Relaxed point defects in HfGeRu2 (Fm-3m)

Each is one defect in a periodic cell, named by the atoms that it adds and removes. Nearby atoms may have rearranged, and its site needn't be the most stable one. Unless it was free, the lattice is the bulk crystal's, which may come from another functional.

Ru in place of one Ge atom (Ge12Hf13Ru27, charge +2, atomic moments summing to 2 μB), loosely relaxed in r2SCAN:
52
Lattice="9.323 -3.1077 0 0 -9.323 -3.1077 -3.1077 0 -9.323" pbc="T T T"
Ru 4.678 -10.883 -10.893
Ru -1.537 -7.76 -10.862
Ru 1.544 -7.766 -10.866
Ru 4.663 -7.774 -10.902
Hf 0.007 -9.355 -9.324
Ge 3.112 -9.329 -9.328
Hf 6.181 -9.324 -9.323
Ru 0.002 -6.219 -9.329
Hf 3.147 -6.222 -9.335
Ge 6.217 -6.215 -9.329
Hf -0.003 -3.082 -9.334
Ge 3.11 -3.11 -9.331
Ru 4.665 -10.888 -7.772
Ru -1.537 -7.761 -7.794
Ru 1.555 -7.754 -7.793
Ru 4.665 -7.771 -7.756
Ru -1.539 -4.672 -7.792
Ru 1.542 -4.678 -7.797
Ru 4.65 -4.662 -7.765
Ru -1.558 -1.552 -7.773
Ru 1.562 -1.562 -7.777
Ge 0.001 -9.33 -6.223
Hf 3.116 -9.33 -6.214
Ge 6.219 -9.325 -6.214
Hf 0.006 -6.221 -6.194
Ge 3.115 -6.212 -6.215
Hf 6.209 -6.216 -6.218
Ge 0 -3.104 -6.219
Hf 3.117 -3.103 -6.211
Ge 6.218 -3.111 -6.22
Ru 4.672 -10.882 -4.667
Ru 7.767 -10.884 -4.681
Ru 1.562 -7.786 -4.66
Ru 4.666 -7.773 -4.661
Ru 7.769 -7.772 -4.673
Ru 1.551 -4.651 -4.675
Ru 4.668 -4.661 -4.654
Ru 7.764 -4.663 -4.667
Ru 1.562 -1.547 -4.657
Ge 3.112 -9.335 -3.116
Hf 6.227 -9.33 -3.118
Ge -0.003 -6.225 -3.121
Hf 3.106 -6.217 -3.141
Ge 6.215 -6.219 -3.12
Hf -0.003 -3.108 -3.12
Ge 3.109 -3.107 -3.111
Hf 6.218 -3.111 -3.113
Ru 7.77 -4.658 -1.562
Ru 1.55 -1.568 -1.571
Ru 1.557 -4.685 -1.542
Ru 4.649 -4.677 -1.541
Hf -0.004 -0.011 -0.016

Ru in place of one Ge atom (Ge12Hf13Ru27, charge -4, atomic moments summing to 2.1 μB), relaxed in r2SCAN:
52
Lattice="9.323 -3.1077 0 0 -9.323 -3.1077 -3.1077 0 -9.323" pbc="T T T"
Ru 4.666 -10.879 -10.873
Ru -1.615 -7.931 -10.936
Ru 1.605 -7.841 -10.937
Ru 4.657 -7.776 -10.886
Hf 6.347 -9.321 -9.361
Ru -0.054 -6.214 -9.381
Hf -0.002 -9.261 -9.327
Ge 3.135 -9.322 -9.335
Hf 3.002 -6.229 -9.331
Ge 6.183 -6.218 -9.317
Hf -0.005 -3.182 -9.316
Ge 3.098 -3.106 -9.322
Ru 4.662 -10.867 -7.783
Ru 4.658 -7.773 -7.782
Ru 4.638 -4.681 -7.786
Ru -1.561 -1.584 -7.766
Ru 1.548 -1.56 -7.775
Ru -1.621 -7.834 -7.718
Ru 1.591 -7.845 -7.745
Ru -1.617 -4.616 -7.713
Ru 1.6 -4.598 -7.714
Hf -0.002 -6.223 -6.313
Ge 0.002 -9.317 -6.216
Hf 3.115 -9.325 -6.207
Ge 6.198 -9.312 -6.228
Ge 3.087 -6.226 -6.193
Hf 6.184 -6.216 -6.205
Ge -0.006 -3.1 -6.221
Hf 3.111 -3.099 -6.207
Ge 6.201 -3.13 -6.221
Ru 4.662 -10.871 -4.653
Ru 7.766 -10.883 -4.675
Ru 1.545 -7.76 -4.655
Ru 4.637 -7.762 -4.657
Ru 7.765 -7.779 -4.663
Ru 1.54 -4.671 -4.666
Ru 4.636 -4.669 -4.651
Ru 7.745 -4.669 -4.682
Ru 1.556 -1.559 -4.664
Ge 3.093 -9.357 -3.117
Hf 6.229 -9.339 -3.124
Ge 0.017 -6.216 -3.112
Ge 6.201 -6.232 -3.108
Hf -0.03 -3.089 -3.136
Ge 3.092 -3.099 -3.122
Hf 6.205 -3.108 -3.115
Hf 3.059 -6.218 -2.962
Ru 7.749 -4.674 -1.562
Ru 4.717 -4.6 -1.609
Ru 1.498 -4.507 -1.587
Ru 1.541 -1.531 -1.569
Hf 9.294 -3.14 -0.024

Ru in place of one Ge atom (Ge12Hf13Ru27, charge -3, atomic moments summing to 3.1 μB), relaxed in r2SCAN:
52
Lattice="9.323 -3.1077 0 0 -9.323 -3.1077 -3.1077 0 -9.323" pbc="T T T"
Ru 4.658 -10.877 -10.872
Ru -1.628 -7.832 -10.943
Ru 1.598 -7.823 -10.932
Ru 4.65 -7.777 -10.884
Ge 3.119 -9.322 -9.332
Hf 6.284 -9.323 -9.327
Hf -0.008 -9.248 -9.333
Ru -0.01 -6.219 -9.329
Hf 3.021 -6.225 -9.328
Ge 6.187 -6.224 -9.323
Hf -0.011 -3.192 -9.322
Ge 3.097 -3.109 -9.321
Ru 4.654 -10.875 -7.774
Ru 4.655 -7.77 -7.771
Ru 4.646 -4.671 -7.783
Ru -1.555 -1.556 -7.77
Ru 1.536 -1.561 -7.778
Ru -1.612 -7.82 -7.721
Ru 1.601 -7.837 -7.728
Ru -1.616 -4.617 -7.723
Ru 1.61 -4.609 -7.711
Hf -0.001 -6.218 -6.301
Ge 0 -9.326 -6.217
Hf 3.113 -9.338 -6.202
Ge 6.199 -9.317 -6.22
Ge 3.098 -6.223 -6.199
Hf 6.191 -6.206 -6.21
Ge -0.007 -3.092 -6.224
Hf 3.109 -3.095 -6.206
Ge 6.208 -3.115 -6.226
Ru 4.658 -10.883 -4.65
Ru 7.766 -10.884 -4.675
Ru 1.548 -7.769 -4.661
Ru 4.646 -7.769 -4.667
Ru 7.765 -7.777 -4.665
Ru 1.541 -4.671 -4.671
Ru 4.646 -4.663 -4.657
Ru 7.754 -4.664 -4.682
Ru 1.545 -1.555 -4.663
Ge 3.095 -9.348 -3.11
Hf 6.221 -9.341 -3.122
Ge -0.01 -6.217 -3.133
Ge 6.211 -6.229 -3.112
Hf -0.025 -3.101 -3.13
Ge 3.089 -3.114 -3.115
Hf 6.206 -3.112 -3.112
Hf 3.09 -6.222 -3.03
Ru 7.758 -4.673 -1.558
Ru 1.486 -4.602 -1.605
Ru 4.701 -4.619 -1.609
Ru 1.545 -1.562 -1.562
Hf 9.302 -3.129 -0.02

Ru in place of one Ge atom (Ge12Hf13Ru27, charge -5, atomic moments summing to 1 μB), loosely relaxed in r2SCAN:
52
Lattice="9.323 -3.1077 0 0 -9.323 -3.1077 -3.1077 0 -9.323" pbc="T T T"
Ru 4.669 -10.878 -10.87
Ru -1.618 -7.964 -10.94
Ru 1.592 -7.894 -10.924
Ru 4.654 -7.778 -10.883
Hf 6.394 -9.319 -9.367
Ru -0.04 -6.215 -9.391
Hf -0.004 -9.281 -9.326
Ge 3.147 -9.325 -9.335
Hf 2.951 -6.228 -9.347
Ge 6.171 -6.219 -9.32
Hf -0.012 -3.169 -9.311
Ge 3.099 -3.099 -9.32
Ru 4.675 -10.861 -7.789
Ru 4.657 -7.769 -7.792
Ru 4.633 -4.685 -7.79
Ru -1.575 -1.59 -7.76
Ru 1.558 -1.569 -7.778
Ru -1.6 -7.868 -7.731
Ru 1.595 -7.874 -7.739
Ru -1.608 -4.594 -7.718
Ru 1.605 -4.581 -7.707
Hf -0.004 -6.224 -6.34
Ge 0.005 -9.319 -6.211
Hf 3.121 -9.323 -6.207
Ge 6.211 -9.308 -6.243
Ge 3.079 -6.227 -6.192
Hf 6.176 -6.218 -6.2
Ge -0.003 -3.103 -6.216
Hf 3.117 -3.101 -6.205
Ge 6.2 -3.135 -6.222
Ru 7.772 -10.884 -4.678
Ru 4.668 -10.85 -4.658
Ru 1.549 -7.753 -4.655
Ru 7.766 -7.783 -4.665
Ru 1.542 -4.676 -4.666
Ru 7.737 -4.683 -4.678
Ru 1.563 -1.57 -4.661
Ru 4.635 -7.758 -4.65
Ru 4.634 -4.665 -4.644
Ge 3.089 -9.361 -3.121
Hf 6.237 -9.342 -3.128
Ge 0.035 -6.214 -3.106
Ge 6.177 -6.234 -3.089
Hf -0.038 -3.088 -3.138
Ge 3.091 -3.09 -3.126
Hf 6.208 -3.102 -3.117
Hf 3.067 -6.217 -2.915
Ru 7.735 -4.676 -1.56
Ru 1.494 -4.465 -1.6
Ru 4.695 -4.535 -1.597
Ru 1.533 -1.514 -1.574
Hf 9.289 -3.142 -0.025

Hf in place of one Ru atom (Ge13Hf14Ru25, charge -1, atomic moments summing to 0.9 μB), loosely relaxed in r2SCAN:
52
Lattice="9.323 -3.1077 0 0 -9.323 -3.1077 -3.1077 0 -9.323" pbc="T T T"
Ru 4.639 -10.865 -10.868
Hf -1.564 -7.773 -10.882
Ru 1.548 -7.769 -10.873
Ru 4.64 -7.761 -10.875
Hf 0.023 -9.376 -9.265
Ge 3.089 -9.323 -9.326
Hf 6.155 -9.291 -9.264
Ge -0.014 -6.224 -9.3
Hf 3.088 -6.222 -9.325
Ge 6.21 -6.22 -9.314
Hf -0.026 -3.116 -9.319
Ge 3.081 -3.108 -9.311
Ru 1.553 -7.779 -7.761
Ru -1.575 -4.667 -7.75
Ru 1.534 -4.671 -7.768
Ru 4.625 -4.686 -7.774
Ru -1.565 -1.564 -7.759
Ru 1.53 -1.577 -7.769
Ru 4.625 -10.888 -7.747
Ru -1.565 -7.776 -7.726
Ru 4.644 -7.764 -7.75
Ge -0.016 -9.313 -6.206
Hf 3.092 -9.327 -6.21
Ge 6.206 -9.334 -6.195
Hf -0.014 -6.224 -6.209
Ge 3.081 -6.22 -6.222
Hf 6.204 -6.215 -6.214
Ge -0.023 -3.123 -6.219
Hf 3.093 -3.105 -6.226
Ge 6.196 -3.109 -6.187
Ru 7.727 -10.883 -4.658
Ru 1.543 -7.768 -4.671
Ru 4.661 -7.771 -4.679
Ru 1.536 -4.653 -4.684
Ru 4.658 -4.647 -4.672
Ru 4.641 -10.873 -4.642
Ru 7.761 -7.777 -4.647
Ru 7.745 -4.691 -4.64
Ru 1.552 -1.568 -4.648
Hf 3.139 -6.174 -3.155
Ge 3.099 -9.342 -3.13
Hf 6.194 -9.326 -3.092
Ge -0.034 -6.203 -3.126
Ge 6.204 -6.23 -3.099
Hf -0.011 -3.118 -3.101
Ge 3.092 -3.111 -3.093
Hf 6.198 -3.111 -3.098
Ru 4.66 -4.653 -1.555
Ru 7.747 -4.677 -1.556
Ru 1.531 -1.563 -1.575
Ru 1.54 -4.661 -1.542
Hf 9.261 -3.156 -0.04

One Ru vacancy (Ge27Hf27Ru53, charge +2), relaxed in r2SCAN:
107
Lattice="-9.323 0 9.323 0 9.323 9.323 -9.323 9.323 0" pbc="T T T"
Hf -3.108 3.109 0.001
Hf -6.211 6.212 0.001
Ru -1.586 1.562 1.551
Ru -4.658 4.672 1.557
Ru -7.767 7.737 1.555
Hf -6.209 3.107 3.112
Ge -3.092 3.109 3.113
Hf -9.323 6.212 3.11
Ge -6.216 6.23 3.106
Hf -3.104 6.217 3.112
Hf -12.425 9.323 3.115
Ge -9.307 9.333 3.095
Ru -1.518 4.636 4.627
Ru -4.693 7.804 4.63
Ru -4.652 1.562 4.671
Ru -7.766 4.672 4.664
Ru -4.655 4.663 4.667
Ru -10.87 7.775 4.657
Ru -7.756 7.773 4.655
Ru -10.864 10.88 4.656
Ru -7.766 10.885 4.694
Hf -9.322 3.109 6.214
Ge -6.21 3.109 6.23
Hf -3.105 3.12 6.218
Hf -12.428 6.215 6.217
Ge -9.316 6.218 6.218
Hf -6.21 6.216 6.22
Ge -3.106 6.221 6.217
Hf -0.001 6.216 6.216
Hf -15.53 9.323 6.22
Ge -12.429 9.331 6.217
Hf -9.327 9.323 6.215
Ge -6.21 9.321 6.201
Hf -3.104 9.324 6.218
Ge -9.324 12.432 6.204
Hf -6.212 12.433 6.219
Ru -7.77 1.561 7.737
Ru -4.695 4.636 7.805
Ru -10.871 4.663 7.774
Ru -7.76 4.65 7.783
Ru -13.988 7.775 7.774
Ru -10.876 7.764 7.77
Ru -7.767 7.777 7.767
Ru -4.658 7.764 7.773
Ru -1.518 7.805 7.803
Ru -13.99 10.879 7.782
Ru -10.884 10.885 7.762
Ru -7.769 10.875 7.787
Ru -4.664 10.883 7.773
Ru -10.877 13.987 7.769
Ru -7.77 13.995 7.768
Ge -9.304 3.107 9.341
Ge -12.428 6.219 9.33
Hf -9.324 6.224 9.322
Ge -6.216 6.205 9.328
Hf -3.106 6.216 9.321
Ge -15.552 9.334 9.34
Hf -12.431 9.323 9.32
Ge -9.319 9.327 9.326
Hf -6.214 9.327 9.327
Ge -3.09 9.321 9.322
Ge -12.442 12.432 9.322
Hf -9.324 12.431 9.321
Ge -6.214 12.434 9.325
Ge -9.316 15.553 9.328
Hf -18.559 9.411 9.408
Hf -15.623 12.347 9.411
Ru -10.863 4.652 10.886
Ru -7.769 4.702 10.877
Ru -13.99 7.774 10.889
Ru -10.879 7.777 10.878
Ru -7.765 7.781 10.88
Ru -4.656 7.776 10.878
Ru -13.952 10.886 10.881
Ru -10.858 10.875 10.875
Ru -7.768 10.879 10.878
Ru -4.673 10.874 10.884
Ru -13.993 13.974 10.873
Ru -10.878 13.995 10.875
Ru -7.766 13.954 10.879
Ru -10.863 17.097 10.87
Hf -18.559 12.347 12.344
Ge -9.318 6.206 12.43
Hf -6.21 6.223 12.435
Ge -12.445 9.321 12.435
Hf -9.318 9.326 12.431
Ge -6.215 9.327 12.43
Hf -15.618 9.411 12.351
Ge -15.552 12.431 12.418
Hf -12.427 12.433 12.433
Ge -9.32 12.434 12.431
Ge -12.429 15.541 12.427
Ru -10.872 7.764 13.987
Ru -7.768 7.777 13.989
Ru -13.983 10.867 13.985
Ru -10.873 10.882 13.981
Ru -7.762 10.875 13.973
Ru -17.096 13.974 13.976
Ru -13.988 13.986 13.98
Ru -10.875 13.983 13.989
Ru -13.979 17.087 13.989
Ge -12.428 12.429 15.54
Ge -15.542 15.541 15.539
Ge -9.323 9.321 15.555
Ru -10.869 10.869 17.099
Ru -13.979 13.983 17.093
Ru -17.098 17.096 17.105

Ge in place of one Ru atom (Ge28Hf27Ru53, charge +4, atomic moments summing to 1.9 μB), relaxed in r2SCAN:
108
Lattice="-9.323 0 9.323 0 9.323 9.323 -9.323 9.323 0" pbc="T T T"
Ru -1.536 1.56 1.545
Ru -4.663 4.664 1.553
Ru -7.77 7.789 1.553
Ge -3.117 3.109 3.107
Hf -0.017 3.137 3.12
Ge -6.219 6.203 3.103
Hf -3.107 6.213 3.107
Hf -6.194 9.292 3.125
Ge -9.392 9.242 3.17
Ru -7.763 10.883 4.631
Ru -4.66 1.558 4.662
Ru -7.77 4.664 4.658
Ru -4.659 4.658 4.665
Ru -1.55 4.66 4.653
Ru -10.886 7.764 4.666
Ru -7.77 7.764 4.666
Ru -4.667 7.774 4.656
Ru -10.87 10.87 4.654
Ge -6.217 3.108 6.208
Hf -3.11 3.108 6.216
Hf -12.432 6.216 6.215
Ge -9.323 6.216 6.216
Hf -6.217 6.211 6.217
Ge -3.109 6.215 6.216
Hf -0.004 6.214 6.214
Ge -12.432 9.325 6.215
Hf -9.323 9.326 6.22
Ge -6.213 9.323 6.219
Ge -9.324 12.432 6.219
Hf -6.219 12.43 6.222
Ru -7.78 1.56 7.774
Ru -10.887 4.674 7.758
Ru -7.772 4.658 7.771
Ru -4.675 4.656 7.778
Ru -13.98 7.764 7.76
Ru -10.874 7.767 7.771
Ru -7.769 7.773 7.766
Ru -4.659 7.764 7.767
Ru -1.548 7.778 7.775
Ru -13.993 10.869 7.777
Ru -10.883 10.881 7.763
Ru -7.771 10.873 7.77
Ru -4.667 10.878 7.769
Ru -10.881 13.982 7.765
Ru -7.774 13.987 7.766
Hf -6.215 3.121 9.317
Ge -9.387 3.183 9.257
Ge -12.43 6.216 9.322
Hf -9.321 6.23 9.325
Ge -6.22 6.224 9.325
Hf -3.111 6.212 9.319
Ge -15.481 9.249 9.258
Hf -12.425 9.326 9.321
Ge -9.323 9.325 9.323
Hf -6.216 9.324 9.322
Ge -3.112 9.322 9.319
Hf -0.01 9.302 9.309
Ge -12.429 12.432 9.322
Hf -9.327 12.428 9.319
Ge -6.22 12.431 9.325
Hf -3.118 12.43 9.324
Ge -9.321 15.53 9.325
Hf -6.219 15.527 9.323
Ru -10.877 4.66 10.874
Ru -7.773 4.659 10.875
Ru -13.979 7.764 10.875
Ru -10.88 7.772 10.876
Ru -7.768 7.781 10.877
Ru -4.662 7.771 10.871
Ge -17.095 10.881 10.909
Ru -14.006 10.882 10.885
Ru -10.874 10.873 10.874
Ru -7.772 10.879 10.871
Ru -4.664 10.872 10.878
Ru -13.988 13.982 10.877
Ru -10.88 13.987 10.87
Ru -7.769 13.97 10.877
Ru -10.881 17.089 10.876
Ge -9.32 6.228 12.427
Hf -6.219 6.231 12.427
Ge -12.425 9.322 12.433
Hf -9.323 9.324 12.427
Ge -6.218 9.325 12.427
Hf -3.116 9.325 12.429
Hf -12.422 12.431 12.426
Ge -9.32 12.431 12.424
Hf -6.215 12.427 12.43
Ge -12.434 15.539 12.427
Hf -9.323 15.527 12.426
Ge -15.469 12.515 12.496
Ru -10.878 7.765 13.986
Ru -7.774 7.772 13.983
Ru -13.981 10.881 13.988
Ru -10.876 10.879 13.977
Ru -7.767 10.873 13.977
Ru -17.09 13.984 13.984
Ru -13.978 13.997 13.991
Ru -10.876 13.981 13.982
Ru -13.986 17.089 13.982
Hf -12.43 9.328 15.539
Ge -9.326 9.323 15.531
Hf -6.216 9.324 15.528
Ge -12.431 12.43 15.538
Hf -9.323 12.431 15.524
Ge -15.54 15.539 15.535
Ru -10.877 10.882 17.091
Ru -13.987 13.979 17.094
Ru -17.091 17.088 17.087

One Ru vacancy (Ge27Hf27Ru53, charge -2), relaxed in r2SCAN:
107
Lattice="-9.323 0 9.323 0 9.323 9.323 -9.323 9.323 0" pbc="T T T"
Ru -1.59 1.559 1.554
Ru -4.661 4.666 1.556
Ru -7.77 7.735 1.554
Hf -6.215 3.108 3.11
Ge -3.095 3.103 3.106
Ge -6.22 6.226 3.105
Hf -3.109 6.213 3.113
Ge -9.296 9.35 3.081
Ru -1.526 4.634 4.633
Ru -4.693 7.8 4.632
Ru -4.661 1.559 4.664
Ru -7.769 4.666 4.664
Ru -4.66 4.655 4.664
Ru -10.873 7.774 4.658
Ru -7.766 7.767 4.66
Ru -10.873 10.873 4.661
Ru -7.772 10.882 4.697
Ge -6.218 3.103 6.23
Hf -3.108 3.114 6.217
Ge -9.318 6.212 6.217
Hf -6.212 6.213 6.217
Ge -3.108 6.214 6.216
Hf -0.004 6.213 6.217
Ge -12.431 9.327 6.217
Hf -9.327 9.318 6.221
Ge -6.221 9.325 6.204
Hf -3.108 9.32 6.217
Ge -9.321 12.426 6.204
Hf -6.214 12.43 6.22
Ru -7.77 1.559 7.735
Ru -4.691 4.634 7.799
Ru -10.871 4.655 7.777
Ru -7.765 4.651 7.775
Ru -13.99 7.774 7.774
Ru -10.879 7.759 7.769
Ru -7.77 7.767 7.768
Ru -4.658 7.76 7.768
Ru -1.526 7.8 7.799
Ru -13.988 10.873 7.775
Ru -10.88 10.882 7.768
Ru -7.769 10.868 7.789
Ru -4.661 10.879 7.768
Ru -10.876 13.978 7.771
Ru -7.772 13.989 7.768
Ge -12.431 6.212 9.33
Hf -9.325 6.214 9.323
Ge -6.219 6.199 9.328
Hf -3.108 6.213 9.319
Hf -12.427 9.317 9.321
Ge -9.318 9.326 9.33
Hf -6.214 9.316 9.322
Ge -3.096 9.325 9.329
Ge -12.444 12.426 9.326
Hf -9.324 12.431 9.324
Ge -6.223 12.422 9.331
Hf -3.112 12.429 9.323
Ge -9.32 15.55 9.328
Hf -6.214 15.533 9.322
Ge -9.29 3.071 9.358
Hf -18.563 9.403 9.407
Ge -15.568 9.351 9.352
Hf -15.624 12.344 9.408
Ru -10.873 4.651 10.883
Ru -7.771 4.696 10.877
Ru -13.988 7.768 10.882
Ru -10.88 7.767 10.878
Ru -7.768 7.778 10.879
Ru -4.661 7.767 10.876
Ru -13.952 10.882 10.876
Ru -10.859 10.868 10.878
Ru -7.77 10.875 10.878
Ru -4.679 10.868 10.88
Ru -13.987 13.974 10.875
Ru -10.881 13.99 10.875
Ru -7.769 13.963 10.879
Ru -10.873 17.09 10.876
Hf -15.622 9.401 12.349
Hf -18.562 12.344 12.348
Ge -9.32 6.199 12.429
Ge -12.444 9.325 12.427
Hf -9.325 9.316 12.434
Ge -6.22 9.325 12.427
Ge -15.571 12.395 12.398
Hf -12.427 12.43 12.434
Ge -9.316 12.422 12.424
Hf -15.537 15.537 12.434
Ge -12.431 15.535 12.427
Hf -9.326 15.533 12.434
Hf -12.435 18.64 12.435
Ru -10.879 7.76 13.99
Ru -7.771 7.767 13.987
Ru -13.989 10.866 13.981
Ru -10.88 10.878 13.986
Ru -7.767 10.868 13.969
Ru -17.096 13.975 13.984
Ru -13.992 13.979 13.979
Ru -10.878 13.978 13.989
Ru -13.981 17.081 13.99
Ge -12.431 12.422 15.54
Hf -9.325 12.429 15.536
Ge -15.544 15.535 15.539
Hf -12.43 15.532 15.54
Hf -15.536 18.64 15.536
Ge -9.319 9.325 15.552
Ru -10.872 10.866 17.099
Ru -13.982 13.979 17.093
Ru -17.095 17.09 17.098

One Hf vacancy (Ge27Hf26Ru54, charge -4), relaxed in r2SCAN:
107
Lattice="-9.323 0 9.323 0 9.323 9.323 -9.323 9.323 0" pbc="T T T"
Hf -3.093 3.095 0
Hf -6.229 6.228 -0.001
Ru -1.553 1.557 1.551
Ru -4.663 4.667 1.556
Ru -7.768 7.769 1.555
Ge -9.324 9.323 2.993
Hf -3.094 0 3.094
Hf -6.211 3.112 3.112
Ge -3.085 3.085 3.085
Hf 0 3.094 3.093
Hf -9.323 6.228 3.093
Ge -6.238 6.237 3.085
Hf -3.112 6.212 3.112
Hf -6.23 9.323 3.092
Ru -4.662 1.558 4.66
Ru -7.766 4.667 4.66
Ru -4.66 4.658 4.663
Ru -1.558 4.667 4.66
Ru -10.876 7.776 4.666
Ru -7.77 7.765 4.667
Ru -4.662 7.771 4.66
Ru -10.874 10.87 4.669
Ru -7.773 10.881 4.665
Hf -6.229 0 6.229
Hf -9.322 3.095 6.229
Ge -6.238 3.085 6.238
Hf -3.112 3.112 6.211
Ge -9.323 6.213 6.212
Hf -6.21 6.212 6.21
Ge -3.085 6.238 6.238
Hf 0.001 6.228 6.229
Ge -12.432 9.323 6.213
Hf -9.321 9.323 6.206
Ge -6.212 9.323 6.212
Hf -3.092 9.323 6.23
Ge -9.323 12.433 6.212
Ru -7.772 1.556 7.77
Ru -10.876 4.673 7.769
Ru -7.769 4.666 7.772
Ru -4.662 4.667 7.765
Ru -13.979 7.776 7.769
Ru -10.875 7.765 7.771
Ru -7.771 7.776 7.769
Ru -4.666 7.765 7.773
Ru -1.556 7.77 7.767
Ru -13.977 10.87 7.772
Ru -10.877 10.88 7.768
Ru -7.769 10.87 7.771
Ru -4.668 10.881 7.77
Ru -10.874 13.972 7.771
Ru -7.771 13.98 7.768
Ge -9.323 2.994 9.323
Hf -6.229 3.094 9.322
Ge -12.433 6.213 9.323
Hf -9.323 6.209 9.323
Ge -6.212 6.213 9.323
Hf -3.093 6.229 9.323
Ge -15.654 9.323 9.321
Hf -12.439 9.323 9.324
Ge -9.323 9.323 9.323
Hf -6.206 9.323 9.321
Ge -2.991 9.323 9.324
Ge -12.433 12.432 9.323
Hf -9.322 12.436 9.323
Ge -6.212 12.432 9.323
Ge -9.322 15.652 9.323
Ru -10.874 4.666 10.877
Ru -7.771 4.674 10.875
Ru -13.978 7.765 10.876
Ru -10.876 7.776 10.874
Ru -7.768 7.765 10.877
Ru -4.669 7.776 10.874
Ru -17.09 10.875 10.878
Ru -13.98 10.88 10.873
Ru -10.874 10.87 10.877
Ru -7.771 10.88 10.875
Ru -4.666 10.87 10.876
Ru -13.983 13.979 10.88
Ru -10.876 13.98 10.874
Ru -7.769 13.973 10.877
Ru -10.874 17.09 10.876
Ge -9.323 6.213 12.433
Ge -12.433 9.323 12.433
Hf -9.324 9.323 12.439
Ge -6.213 9.323 12.432
Ge -15.561 12.408 12.407
Hf -12.435 12.434 12.435
Ge -9.323 12.433 12.433
Hf -15.533 15.534 12.435
Ge -12.407 15.561 12.407
Ru -10.873 7.765 13.98
Ru -7.771 7.775 13.977
Ru -13.983 10.875 13.986
Ru -10.875 10.88 13.978
Ru -7.769 10.87 13.979
Ru -17.087 13.979 13.985
Ru -13.985 13.988 13.983
Ru -10.879 13.979 13.986
Ru -13.983 17.088 13.986
Hf -15.533 12.434 15.533
Hf -12.434 15.534 15.534
Ge -12.408 12.409 15.561
Ge -15.56 15.561 15.561
Ge -9.322 9.323 15.653
Ru -10.877 10.877 17.091
Ru -13.983 13.979 17.09
Ru -17.092 17.089 17.094

One Ge vacancy (Ge26Hf27Ru54, charge -4), relaxed in r2SCAN:
107
Lattice="-9.323 0 9.323 0 9.323 9.323 -9.323 9.323 0" pbc="T T T"
Hf -3.107 3.108 0
Ru -1.566 1.562 1.554
Ru -4.668 4.664 1.558
Ru -7.769 7.759 1.553
Hf -6.215 3.108 3.108
Ge -3.098 3.107 3.11
Hf -9.324 6.216 3.109
Ge -6.215 6.223 3.108
Hf -12.428 9.322 3.108
Ge -9.304 9.34 3.108
Ru -4.663 1.561 4.659
Ru -7.765 4.664 4.655
Ru -4.661 4.653 4.661
Ru -1.566 4.665 4.659
Ru -10.878 7.773 4.66
Ru -7.766 7.752 4.662
Ru -4.663 7.759 4.66
Ru -10.886 10.873 4.662
Ru -7.786 10.862 4.678
Hf -9.322 3.108 6.216
Ge -6.213 3.107 6.225
Ge -9.321 6.213 6.214
Hf -6.215 6.215 6.217
Ge -3.108 6.214 6.215
Hf -15.538 9.323 6.218
Ge -12.43 9.323 6.216
Hf -9.315 9.328 6.209
Ge -6.215 9.34 6.198
Hf -12.428 12.431 6.218
Ge -9.304 12.431 6.197
Ru -7.769 1.561 7.757
Ru -10.878 4.664 7.768
Ru -7.766 4.654 7.76
Ru -4.664 4.665 7.757
Ru -13.985 7.773 7.767
Ru -10.875 7.767 7.77
Ru -7.769 7.773 7.768
Ru -4.661 7.765 7.771
Ru -1.554 7.771 7.769
Ru -13.984 10.873 7.759
Ru -10.877 10.881 7.768
Ru -7.766 10.873 7.782
Ru -4.663 10.884 7.779
Ru -10.875 13.98 7.771
Ru -7.768 13.988 7.78
Ge -9.305 3.108 9.341
Hf -15.537 6.215 9.321
Ge -12.431 6.213 9.325
Hf -9.317 6.208 9.328
Ge -6.214 6.198 9.341
Hf -18.64 9.33 9.329
Ge -15.537 9.34 9.341
Hf -12.436 9.327 9.33
Ge -9.322 9.323 9.324
Hf -6.214 9.323 9.322
Ge -3.109 9.325 9.325
Ge -12.449 12.43 9.342
Hf -9.325 12.43 9.321
Ge -6.217 12.431 9.314
Hf -12.437 15.533 9.33
Ge -9.323 15.538 9.323
Hf -15.539 12.431 9.384
Ru -10.886 4.654 10.879
Ru -7.786 4.683 10.859
Ru -13.984 7.752 10.88
Ru -10.877 7.773 10.877
Ru -7.767 7.779 10.879
Ru -4.664 7.786 10.877
Ru -17.108 10.854 10.86
Ru -13.968 10.862 10.859
Ru -10.864 10.873 10.88
Ru -7.768 10.885 10.878
Ru -4.665 10.874 10.884
Ru -13.966 13.999 10.861
Ru -10.866 13.988 10.877
Ru -7.766 13.977 10.88
Ru -10.875 17.088 10.879
Hf -12.428 6.215 12.431
Ge -9.304 6.198 12.431
Ge -12.448 9.34 12.431
Hf -9.324 9.323 12.431
Ge -6.215 9.315 12.431
Hf -15.537 9.382 12.431
Hf -18.583 12.431 12.429
Hf -12.492 12.43 12.433
Ge -9.332 12.431 12.429
Hf -15.538 15.479 12.431
Ge -12.448 15.521 12.431
Ru -10.875 7.765 13.985
Ru -7.768 7.786 13.982
Ru -13.966 10.854 14.003
Ru -10.866 10.884 13.983
Ru -7.762 10.874 13.981
Ru -17.107 13.999 14.003
Ru -13.968 14.007 14.002
Ru -10.864 13.976 13.985
Ru -13.983 17.102 13.986
Hf -12.435 9.329 15.534
Ge -9.321 9.325 15.537
Hf -15.537 12.43 15.478
Ge -12.448 12.431 15.521
Hf -18.639 15.534 15.532
Ge -15.539 15.521 15.521
Hf -12.436 15.531 15.533
Ru -10.875 10.874 17.094
Ru -13.984 13.977 17.105
Ru -17.09 17.088 17.094
